Relaxed structures from a DFT study of H at the asymmetric 52.2° grain boundary (3 -4 0)/(2 -11 10) (Σ75) in fcc Rh

They can include metastable forms and reference structures, such as a clean host or a free molecule. Learned potentials proposed many of the starting structures, and made any amorphous part.

The guest in the perfect crystal (1 H and 144 Rh atoms), relaxed in r2SCAN:
145
Lattice="13.9644 0 0 0.2586 13.962 0 6.465 -7.1031 10.1367" pbc="T T T"
Rh 13.962 -0.001 0.003
Rh 9.051 12.508 0.144
Rh 11.636 13.235 0.074
Rh 6.466 11.78 0.214
Rh 3.88 11.052 0.284
Rh 12.672 9.598 0.425
Rh 1.294 10.326 0.354
Rh 10.086 8.869 0.493
Rh 4.921 7.428 0.643
Rh 7.503 8.144 0.566
Rh 2.327 6.693 0.712
Rh 11.116 5.23 0.847
Rh 13.695 5.967 0.784
Rh 8.536 4.499 0.918
Rh 5.957 3.769 0.991
Rh 14.732 2.309 1.131
Rh 3.376 2.998 1.141
Rh 12.151 1.586 1.2
Rh 6.984 0.129 1.341
Rh 9.568 0.858 1.27
Rh 4.396 -0.599 1.411
Rh 2.068 12.634 1.482
Rh 10.862 11.182 1.622
Rh 13.447 11.908 1.551
Rh 8.276 10.454 1.691
Rh 3.104 9.001 1.834
Rh 5.691 9.729 1.763
Rh 14.481 8.272 1.904
Rh 9.311 6.814 2.043
Rh 11.893 7.544 1.973
Rh 6.726 6.086 2.115
Rh 4.139 5.363 2.193
Rh 12.929 3.902 2.326
Rh 15.513 4.634 2.263
Rh 10.343 3.173 2.396
Rh 5.184 1.707 2.548
Rh 7.761 2.444 2.468
Rh 2.58 0.974 2.618
Rh 11.379 -0.468 2.749
Rh 13.962 0.258 2.679
Rh 8.793 -1.196 2.818
Rh 6.207 -1.922 2.89
Rh 15.258 10.581 3.03
Rh 3.879 11.31 2.96
Rh 12.672 9.855 3.1
Rh 7.499 8.4 3.24
Rh 10.084 9.127 3.167
Rh 4.915 7.673 3.313
Rh 16.293 6.944 3.383
Rh 11.12 5.486 3.52
Rh 13.706 6.216 3.452
Rh 8.534 4.758 3.592
Rh 5.95 4.03 3.664
Rh 14.738 2.574 3.804
Rh 3.363 3.303 3.751
Rh 9.569 1.118 3.944
Rh 12.154 1.847 3.874
Rh 6.985 0.388 4.017
Rh 4.396 -0.341 4.089
Rh 13.19 -1.795 4.226
Rh 15.774 -1.069 4.158
Rh 10.604 -2.522 4.294
Rh 5.689 9.984 4.437
Rh 8.274 10.713 4.364
Rh 17.068 9.256 4.509
Rh 11.896 7.798 4.645
Rh 14.483 8.528 4.579
Rh 9.309 7.069 4.714
Rh 6.724 6.343 4.789
Rh 15.518 4.887 4.931
Rh 4.14 5.616 4.863
Rh 12.931 4.161 4.998
Rh 7.759 2.701 5.141
Rh 10.345 3.432 5.069
Rh 5.174 1.974 5.216
Rh 16.549 1.247 5.285
Rh 11.38 -0.207 5.42
Rh 13.964 0.519 5.352
Rh 8.794 -0.937 5.492
Rh 17.584 -2.394 5.634
Rh 6.205 -1.664 5.562
Rh 14.999 -3.123 5.705
Rh 12.414 -3.85 5.774
Rh 10.085 9.383 5.827
Rh 7.498 8.656 5.913
Rh 4.913 7.928 5.985
Rh 13.709 6.47 6.124
Rh 16.293 7.201 6.057
Rh 11.121 5.741 6.193
Rh 5.949 4.288 6.338
Rh 8.534 5.013 6.265
Rh 17.327 3.56 6.411
Rh 12.156 2.109 6.546
Rh 14.741 2.834 6.478
Rh 9.569 1.379 6.617
Rh 6.982 0.65 6.689
Rh 15.775 -0.808 6.829
Rh 18.359 -0.079 6.76
Rh 13.191 -1.536 6.9
Rh 8.014 -2.989 7.033
Rh 10.605 -2.261 6.963
Rh 5.429 -3.72 7.111
Rh 16.808 -4.449 7.183
Rh 11.907 8.047 7.315
Rh 14.484 8.783 7.252
Rh 9.304 7.314 7.385
Rh 18.103 5.874 7.536
Rh 6.721 6.6 7.463
Rh 15.517 5.146 7.605
Rh 10.345 3.69 7.745
Rh 12.931 4.418 7.674
Rh 7.759 2.962 7.815
Rh 5.173 2.235 7.887
Rh 13.969 0.782 8.025
Rh 16.552 1.508 7.956
Rh 11.386 0.064 8.087
Rh 6.195 -1.397 8.229
Rh 8.792 -0.671 8.161
Rh 17.581 -2.133 8.307
Rh 9.841 -4.379 8.447
Rh 12.422 -3.593 8.448
Rh 15.001 -2.863 8.378
Rh 7.233 -5.054 8.588
Rh 18.616 -5.776 8.661
Rh 16.292 7.458 8.732
Rh 13.707 6.728 8.801
Rh 8.533 5.272 8.942
Rh 11.12 6.001 8.871
Rh 19.912 4.547 9.013
Rh 17.327 3.82 9.085
Rh 12.157 2.368 9.223
Rh 14.742 3.094 9.152
Rh 9.569 1.638 9.294
Rh 18.36 0.184 9.434
Rh 6.984 0.91 9.364
Rh 15.777 -0.546 9.504
Rh 10.664 -1.93 9.64
Rh 13.207 -1.271 9.575
Rh 7.928 -2.701 9.713
Rh 19.378 -3.465 9.787
H 9.572 -3.28 9.77
Rh 14.223 -4.92 9.929
Rh 16.806 -4.19 9.858
Rh 11.643 -5.652 9.999
Rh 9.046 -6.383 10.069

The guest in the perfect crystal (1 H and 143 Rh atoms), relaxed in r2SCAN:
144
Lattice="13.9644 0 0 0.2586 13.962 0 6.465 -7.1031 10.1367" pbc="T T T"
Rh 9.055 12.502 0.143
Rh 11.672 13.24 0.072
Rh 6.472 11.779 0.21
Rh 3.88 11.051 0.283
Rh 12.67 9.597 0.424
Rh 1.283 10.334 0.353
Rh 10.088 8.866 0.494
Rh 4.911 7.405 0.637
Rh 7.497 8.132 0.562
Rh 2.324 6.679 0.704
Rh 11.114 5.217 0.848
Rh 13.701 5.945 0.775
Rh 8.525 4.493 0.917
Rh 5.942 3.765 0.99
Rh 14.708 2.287 1.143
Rh 3.35 3.033 1.057
Rh 12.158 1.561 1.187
Rh 6.977 0.123 1.342
Rh 9.567 0.85 1.268
Rh 4.39 -0.604 1.409
Rh 13.456 11.932 1.532
Rh 2.045 12.635 1.469
Rh 10.865 11.176 1.617
Rh 8.273 10.445 1.69
Rh 3.1 8.994 1.829
Rh 5.689 9.72 1.76
Rh 14.478 8.265 1.902
Rh 9.307 6.809 2.04
Rh 11.892 7.534 1.972
Rh 6.721 6.079 2.126
Rh 4.134 5.348 2.184
Rh 12.925 3.891 2.325
Rh 15.513 4.628 2.257
Rh 10.341 3.163 2.394
Rh 5.162 1.708 2.533
Rh 7.752 2.435 2.468
Rh 2.569 0.971 2.604
Rh 11.385 -0.473 2.733
Rh 13.955 0.244 2.654
Rh 8.792 -1.203 2.817
Rh 6.204 -1.93 2.887
Rh 15.254 10.579 3.028
Rh 3.873 11.306 2.958
Rh 12.672 9.853 3.097
Rh 7.494 8.395 3.24
Rh 10.079 9.12 3.17
Rh 4.91 7.662 3.31
Rh 16.288 6.931 3.379
Rh 11.116 5.484 3.525
Rh 13.701 6.208 3.452
Rh 8.541 4.743 3.585
Rh 3.355 3.292 3.732
Rh 5.945 4.02 3.664
Rh 14.734 2.567 3.8
Rh 9.565 1.107 3.944
Rh 12.153 1.839 3.871
Rh 6.979 0.382 4.015
Rh 4.39 -0.345 4.084
Rh 13.189 -1.801 4.224
Rh 15.767 -1.078 4.153
Rh 10.604 -2.529 4.293
Rh 5.676 9.983 4.434
Rh 8.271 10.705 4.364
Rh 17.062 9.242 4.504
Rh 11.894 7.806 4.641
Rh 14.478 8.518 4.578
Rh 9.303 7.066 4.72
Rh 6.722 6.335 4.792
Rh 15.513 4.881 4.933
Rh 4.138 5.608 4.862
Rh 12.927 4.151 4.997
Rh 7.754 2.698 5.145
Rh 10.34 3.424 5.07
Rh 5.168 1.969 5.21
Rh 13.958 0.514 5.349
Rh 16.542 1.241 5.28
Rh 11.377 -0.215 5.421
Rh 8.789 -0.95 5.496
Rh 17.582 -2.394 5.637
Rh 6.201 -1.669 5.563
Rh 15.004 -3.133 5.708
Rh 12.411 -3.856 5.778
Rh 10.077 9.379 5.85
Rh 7.492 8.65 5.916
Rh 4.912 7.926 5.991
Rh 13.701 6.468 6.127
Rh 16.29 7.192 6.059
Rh 11.115 5.741 6.197
Rh 5.948 4.283 6.343
Rh 8.527 5.009 6.268
Rh 17.326 3.557 6.41
Rh 14.737 2.829 6.479
Rh 9.564 1.367 6.618
Rh 12.14 2.107 6.556
Rh 6.98 0.642 6.69
Rh 15.771 -0.812 6.831
Rh 18.359 -0.073 6.765
Rh 13.186 -1.545 6.901
Rh 8.013 -2.994 7.039
Rh 10.601 -2.271 6.972
Rh 5.425 -3.728 7.112
Rh 16.806 -4.457 7.184
Rh 11.888 8.052 7.325
Rh 14.477 8.78 7.255
Rh 9.297 7.315 7.399
Rh 18.112 5.872 7.548
Rh 6.718 6.59 7.49
Rh 15.517 5.141 7.608
Rh 10.339 3.685 7.748
Rh 12.93 4.414 7.673
Rh 7.753 2.96 7.818
Rh 19.136 2.232 7.889
Rh 13.959 0.771 8.014
Rh 16.546 1.501 7.958
Rh 11.374 0.042 8.101
Rh 6.203 -1.416 8.24
Rh 8.788 -0.684 8.17
Rh 17.58 -2.143 8.311
Rh 14.991 -2.869 8.381
Rh 9.816 -4.328 8.524
Rh 12.407 -3.597 8.452
Rh 7.21 -5.074 8.576
Rh 18.623 -5.797 8.678
Rh 16.291 7.452 8.735
Rh 13.703 6.726 8.799
Rh 11.114 5.998 8.873
Rh 19.922 4.577 9.03
Rh 8.511 5.276 8.951
Rh 17.331 3.816 9.087
Rh 12.155 2.358 9.226
Rh 14.738 3.084 9.153
Rh 9.566 1.633 9.294
Rh 18.356 0.172 9.438
Rh 6.979 0.904 9.366
Rh 15.77 -0.556 9.504
Rh 10.592 -2.017 9.648
Rh 13.183 -1.283 9.578
Rh 8.01 -2.745 9.718
Rh 19.385 -3.481 9.788
Rh 14.215 -4.929 9.931
Rh 16.797 -4.201 9.859
H 7.242 -6.136 10.044
Rh 11.637 -5.649 9.998
Rh 9.036 -6.414 10.073
